Relaxed structures from a DFT study of the aqueous cleavage of the Si-Si bond of SiH-Si at a corner of a ten-atom cage cut from silicon and capped with H, as on a (111) face (a cluster model of silicon) by HF2⁻; 3 further explicit waters

They can include metastable forms and fragments. Learned potentials proposed many of the starting structures.

The reactants' complex (2 F, 23 H, 3 O and 10 Si atoms, charge -1, singlet), relaxed in B3LYP-D4 in a continuum of water:
38
pbc="F F F"
Si 0.98 -2.134 -3.484
Si 2.015 -0.65 -1.989
Si 0.827 1.375 -1.966
Si -1.389 0.993 -1.298
Si -2.403 -0.503 -2.796
Si -1.229 -2.535 -2.801
Si -1.222 -3.445 -0.636
Si -0.201 -1.953 0.863
Si 2.009 -1.602 0.156
Si -1.418 0.052 0.852
F -0.887 1.45 4.898
F -1.425 3.36 3.766
O 1.373 0.299 3.87
O 0.088 3.895 1.668
O 2.216 2.192 1.975
H 1.738 -3.416 -3.527
H 0.984 -1.556 -4.858
H 3.421 -0.401 -2.424
H 1.482 2.331 -1.03
H 0.847 1.983 -3.326
H -2.138 2.283 -1.29
H -3.818 -0.736 -2.391
H -2.41 0.076 -4.168
H -1.881 -3.489 -3.744
H -2.622 -3.717 -0.205
H -0.488 -4.741 -0.643
H -0.208 -2.546 2.232
H 2.725 -2.908 0.118
H 2.732 -0.714 1.106
H -2.827 -0.232 1.245
H -0.854 1.012 1.832
H -1.153 2.383 4.343
H 1.669 0.939 3.185
H 0.555 0.696 4.239
H -0.513 3.692 2.429
H -0.424 3.676 0.875
H 1.449 2.798 1.815
H 2.4 1.793 1.112

The products' complex (2 F, 23 H, 3 O and 10 Si atoms, charge -1, singlet), relaxed in B3LYP-D4 in a continuum of water:
38
pbc="F F F"
Si 0.077 1.509 -1.267
Si 0.765 1.738 0.963
Si 3.102 1.51 0.957
Si 3.807 -0.534 0.041
Si 2.827 -0.906 -2.06
Si 0.491 -0.676 -2.009
Si -0.515 -2.353 -0.692
Si -1.351 -1.561 1.36
Si -0.276 0.229 2.445
Si 3.276 -2.281 1.507
F -2.189 -0.198 0.296
F -0.666 -2.824 2.347
O -3.379 2.146 0.81
O -3.568 -0.256 -2.075
O -4.503 2.391 -1.694
H -1.329 1.935 -1.478
H 0.929 2.423 -2.087
H 0.478 3.136 1.41
H 3.693 2.617 0.15
H 3.644 1.635 2.34
H 5.292 -0.507 -0.116
H 3.396 0.08 -3.024
H 3.212 -2.264 -2.539
H 0.018 -0.805 -3.421
H 0.452 -3.48 -0.545
H -1.651 -2.884 -1.506
H -2.736 -1.923 1.764
H 0.726 -0.206 3.461
H -1.297 1.03 3.185
H 1.817 -2.308 1.761
H 3.975 -2.102 2.808
H 3.678 -3.595 0.937
H -2.678 2.8 0.951
H -2.907 1.292 0.674
H -3.054 -0.304 -1.243
H -3.953 0.646 -2.049
H -4.142 2.385 -0.773
H -5.463 2.465 -1.587

An intermediate (2 F, 23 H, 3 O and 10 Si atoms, charge -1, singlet), relaxed in B3LYP-D4 in a continuum of water:
38
pbc="F F F"
Si -1.561 0.292 -3.508
Si 0.735 0.351 -3.977
Si 1.519 -1.807 -3.506
Si 1.352 -2.143 -1.191
Si -0.904 -2.029 -0.563
Si -1.819 0.037 -1.19
Si -0.746 1.864 -0.171
Si 1.586 1.604 -0.069
Si 1.809 1.875 -2.535
Si 2.634 -0.498 -0.104
F 1.49 1.521 1.832
F 0.288 -0.153 5.397
O -2.428 0.245 5.501
O -2.445 -0.185 2.774
O 0.242 -0.41 3.038
H -2.221 1.562 -3.929
H -2.235 -0.816 -4.245
H 0.927 0.633 -5.434
H 2.947 -1.954 -3.914
H 0.743 -2.845 -4.244
H 1.884 -3.495 -0.839
H -1.658 -3.116 -1.253
H -1.049 -2.26 0.9
H -3.271 0.053 -0.838
H -1.395 2.109 1.151
H -1.071 3.056 -1.012
H 2.435 2.821 0.106
H 1.333 3.225 -2.992
H 3.245 1.847 -2.98
H 3.917 -0.391 -0.862
H 2.996 -1.021 1.247
H 0.713 0.338 2.576
H -2.857 -0.452 6.021
H -1.465 0.085 5.603
H -2.68 0.642 2.325
H -2.57 -0.003 3.737
H -0.723 -0.322 2.813
H 0.304 -0.261 4.336
